Relaxed point defects in SeCa2As2AlCu (P2/m)

Each is one defect in a periodic cell, named by the atoms that it adds and removes. Nearby atoms may have rearranged, and its site needn't be the most stable one. Unless it was free, the lattice is the bulk crystal's, which may come from another functional.

One Se vacancy (Al12As24Ca24Cu12Se11), relaxed in r2SCAN:
83
Lattice="-4.6168 0 -10.3706 0 -12.2766 0 -18.8613 -12.2766 -10.1849" pbc="T T T"
Ca -21.055 -20.461 -18.836
Ca -21.055 -16.369 -18.836
Ca -21.068 -12.277 -18.836
As -18.653 -20.462 -17.055
As -18.653 -16.368 -17.055
As -18.661 -12.277 -17.054
Cu -19.837 -22.506 -16.266
Cu -19.834 -18.415 -16.265
Cu -19.837 -14.324 -16.266
Al -16.292 -16.368 -16.226
Al -16.295 -12.277 -16.234
Al -16.292 -8.185 -16.226
Al -18.925 -20.462 -14.596
Cu -15.392 -18.415 -14.559
Al -18.925 -16.368 -14.596
Cu -15.384 -14.319 -14.566
Al -18.924 -12.277 -14.59
Cu -15.384 -10.234 -14.566
As -16.569 -20.471 -13.764
As -16.569 -16.359 -13.764
As -12.983 -14.323 -13.829
As -16.565 -12.277 -13.77
As -12.983 -10.23 -13.829
As -12.985 -6.138 -13.835
As -20.108 -22.508 -13.731
As -20.107 -18.415 -13.733
As -20.108 -14.322 -13.731
Ca -14.162 -16.367 -11.998
Ca -10.558 -14.321 -12.018
Ca -14.162 -12.277 -11.998
Ca -10.558 -10.232 -12.018
Ca -14.162 -8.186 -11.998
Ca -10.565 -6.138 -12.02
Ca -17.701 -22.536 -11.908
Ca -17.683 -18.415 -11.921
Ca -17.701 -14.294 -11.908
Se -11.739 -16.367 -10.278
Se -8.165 -14.316 -10.325
Se -11.739 -12.277 -10.278
Se -8.165 -10.238 -10.325
Se -11.739 -8.187 -10.278
Se -8.18 -6.138 -10.326
Se -15.298 -18.415 -10.23
Se -15.313 -14.316 -10.23
Se -15.313 -10.238 -10.23
Ca -9.316 -16.367 -8.557
Ca -9.316 -12.277 -8.558
Ca -5.777 -10.26 -8.648
Ca -9.316 -8.186 -8.557
Ca -5.795 -6.138 -8.634
Ca -5.777 -2.017 -8.648
Ca -12.913 -18.415 -8.536
Ca -12.92 -14.321 -8.538
Ca -12.92 -10.232 -8.538
As -6.913 -12.277 -6.785
As -3.37 -10.231 -6.825
As -6.909 -8.194 -6.791
As -3.371 -6.138 -6.822
As -6.909 -4.082 -6.791
As -3.37 -2.045 -6.825
As -10.493 -18.415 -6.721
As -10.495 -14.323 -6.726
As -10.495 -10.23 -6.726
Cu -8.094 -14.319 -5.989
Al -4.554 -12.277 -5.966
Cu -8.094 -10.234 -5.989
Al -4.553 -8.186 -5.959
Cu -8.086 -6.138 -5.996
Al -4.553 -4.091 -5.959
Al -7.186 -16.368 -4.33
Al -7.183 -12.277 -4.322
Cu -3.641 -10.229 -4.29
Al -7.186 -8.185 -4.33
Cu -3.644 -6.138 -4.29
Cu -3.641 -2.047 -4.29
As -4.817 -12.277 -3.502
As -4.825 -8.185 -3.501
As -4.825 -4.092 -3.501
Ca -2.41 -12.277 -1.72
Ca -2.423 -8.185 -1.72
Ca -2.423 -4.092 -1.72
Se 0 -8.199 0
Se 0 -4.077 0
